Relaxed structures from a DFT study of a single Ir adatom on one layer of pseudomorphic Cu on Ir(111)

They can include metastable forms and reference structures, such as a clean host or a free molecule. Learned potentials proposed many of the starting structures, and made any amorphous part.

A clean slab (Cu16Ir48), relaxed in r2SCAN+rVV10 with the first 32 atoms held:
64
Lattice="10.8442 0 0 5.4221 9.3913 0 0 0 22.1" pbc="T T F"
Ir 1.355 0.783 2
Ir 4.067 0.783 2
Ir 6.778 0.783 2
Ir 9.489 0.783 2
Ir 2.711 3.13 2
Ir 5.422 3.13 2
Ir 8.133 3.13 2
Ir 10.844 3.13 2
Ir 4.067 5.478 2
Ir 6.778 5.478 2
Ir 9.489 5.478 2
Ir 12.2 5.478 2
Ir 5.422 7.826 2
Ir 8.133 7.826 2
Ir 10.844 7.826 2
Ir 13.555 7.826 2
Ir 2.711 1.565 4.214
Ir 5.422 1.565 4.214
Ir 8.133 1.565 4.214
Ir 10.844 1.565 4.214
Ir 4.067 3.913 4.214
Ir 6.778 3.913 4.214
Ir 9.489 3.913 4.214
Ir 12.2 3.913 4.214
Ir 5.422 6.261 4.214
Ir 8.133 6.261 4.214
Ir 10.844 6.261 4.214
Ir 13.555 6.261 4.214
Ir 6.778 8.609 4.214
Ir 9.489 8.609 4.214
Ir 12.2 8.609 4.214
Ir 14.911 8.609 4.214
Ir 0 0 6.376
Ir 2.711 0 6.376
Ir 5.422 0 6.376
Ir 8.133 0 6.376
Ir 1.355 2.348 6.376
Ir 4.067 2.348 6.376
Ir 6.778 2.348 6.376
Ir 9.489 2.348 6.376
Ir 2.711 4.696 6.376
Ir 5.422 4.696 6.376
Ir 8.133 4.696 6.376
Ir 10.844 4.696 6.376
Ir 4.067 7.043 6.376
Ir 6.778 7.043 6.376
Ir 9.489 7.043 6.376
Ir 12.2 7.043 6.376
Cu 1.355 0.783 8.454
Cu 4.067 0.783 8.454
Cu 6.778 0.783 8.454
Cu 9.489 0.783 8.454
Cu 2.711 3.13 8.454
Cu 5.422 3.13 8.454
Cu 8.133 3.13 8.454
Cu 10.844 3.13 8.454
Cu 4.067 5.478 8.454
Cu 6.778 5.478 8.454
Cu 9.489 5.478 8.454
Cu 12.2 5.478 8.454
Cu 5.422 7.826 8.454
Cu 8.133 7.826 8.454
Cu 10.844 7.826 8.454
Cu 13.555 7.826 8.454

A clean slab (Cu16Ir48), relaxed in PBEsol with the first 32 atoms held:
64
Lattice="10.834 0 0 5.417 9.3825 0 0 0 22.0792" pbc="T T F"
Ir 1.354 0.782 1.998
Ir 4.063 0.782 1.998
Ir 6.771 0.782 1.998
Ir 9.48 0.782 1.998
Ir 2.708 3.127 1.998
Ir 5.417 3.127 1.998
Ir 8.126 3.127 1.998
Ir 10.834 3.127 1.998
Ir 4.063 5.473 1.998
Ir 6.771 5.473 1.998
Ir 9.48 5.473 1.998
Ir 12.188 5.473 1.998
Ir 5.417 7.819 1.998
Ir 8.126 7.819 1.998
Ir 10.834 7.819 1.998
Ir 13.543 7.819 1.998
Ir 2.708 1.564 4.21
Ir 5.417 1.564 4.21
Ir 8.126 1.564 4.21
Ir 10.834 1.564 4.21
Ir 4.063 3.909 4.21
Ir 6.771 3.909 4.21
Ir 9.48 3.909 4.21
Ir 12.188 3.909 4.21
Ir 5.417 6.255 4.21
Ir 8.126 6.255 4.21
Ir 10.834 6.255 4.21
Ir 13.543 6.255 4.21
Ir 6.771 8.601 4.21
Ir 9.48 8.601 4.21
Ir 12.188 8.601 4.21
Ir 14.897 8.601 4.21
Ir 0 0 6.37
Ir 2.708 0 6.37
Ir 5.417 0 6.37
Ir 8.125 0 6.37
Ir 1.354 2.346 6.37
Ir 4.063 2.346 6.37
Ir 6.771 2.346 6.37
Ir 9.48 2.346 6.37
Ir 2.709 4.691 6.37
Ir 5.417 4.691 6.37
Ir 8.126 4.691 6.37
Ir 10.834 4.691 6.37
Ir 4.063 7.037 6.37
Ir 6.771 7.037 6.37
Ir 9.48 7.037 6.37
Ir 12.188 7.037 6.37
Cu 1.354 0.782 8.444
Cu 4.063 0.782 8.444
Cu 6.771 0.782 8.444
Cu 9.48 0.782 8.444
Cu 2.708 3.127 8.444
Cu 5.417 3.127 8.444
Cu 8.126 3.127 8.444
Cu 10.834 3.127 8.444
Cu 4.063 5.473 8.444
Cu 6.771 5.473 8.444
Cu 9.48 5.473 8.444
Cu 12.188 5.473 8.444
Cu 5.417 7.819 8.444
Cu 8.126 7.819 8.444
Cu 10.834 7.819 8.444
Cu 13.543 7.819 8.444

A clean slab (Cu16Ir48), relaxed in RPBE with the first 32 atoms held:
64
Lattice="10.9924 0 0 5.4962 9.5197 0 0 0 22.4021" pbc="T T F"
Ir 1.374 0.793 2.027
Ir 4.122 0.793 2.027
Ir 6.87 0.793 2.027
Ir 9.618 0.793 2.027
Ir 2.748 3.173 2.027
Ir 5.496 3.173 2.027
Ir 8.244 3.173 2.027
Ir 10.992 3.173 2.027
Ir 4.122 5.553 2.027
Ir 6.87 5.553 2.027
Ir 9.618 5.553 2.027
Ir 12.366 5.553 2.027
Ir 5.496 7.933 2.027
Ir 8.244 7.933 2.027
Ir 10.992 7.933 2.027
Ir 13.741 7.933 2.027
Ir 2.748 1.587 4.271
Ir 5.496 1.587 4.271
Ir 8.244 1.587 4.271
Ir 10.992 1.587 4.271
Ir 4.122 3.967 4.271
Ir 6.87 3.967 4.271
Ir 9.618 3.967 4.271
Ir 12.367 3.967 4.271
Ir 5.496 6.346 4.271
Ir 8.244 6.346 4.271
Ir 10.992 6.346 4.271
Ir 13.741 6.346 4.271
Ir 6.87 8.726 4.271
Ir 9.618 8.726 4.271
Ir 12.366 8.726 4.271
Ir 15.115 8.726 4.271
Ir 0 0 6.459
Ir 2.748 0 6.459
Ir 5.496 0 6.459
Ir 8.244 0 6.459
Ir 1.374 2.38 6.459
Ir 4.122 2.38 6.459
Ir 6.87 2.38 6.459
Ir 9.618 2.38 6.459
Ir 2.748 4.76 6.459
Ir 5.496 4.76 6.459
Ir 8.244 4.76 6.459
Ir 10.992 4.76 6.459
Ir 4.122 7.14 6.459
Ir 6.87 7.14 6.459
Ir 9.618 7.14 6.459
Ir 12.367 7.14 6.459
Cu 1.374 0.793 8.596
Cu 4.122 0.793 8.596
Cu 6.87 0.793 8.596
Cu 9.618 0.793 8.596
Cu 2.748 3.173 8.596
Cu 5.496 3.173 8.596
Cu 8.244 3.173 8.596
Cu 10.992 3.173 8.596
Cu 4.122 5.553 8.596
Cu 6.87 5.553 8.596
Cu 9.618 5.553 8.596
Cu 12.366 5.553 8.596
Cu 5.496 7.933 8.596
Cu 8.244 7.933 8.596
Cu 10.992 7.933 8.596
Cu 13.741 7.933 8.596
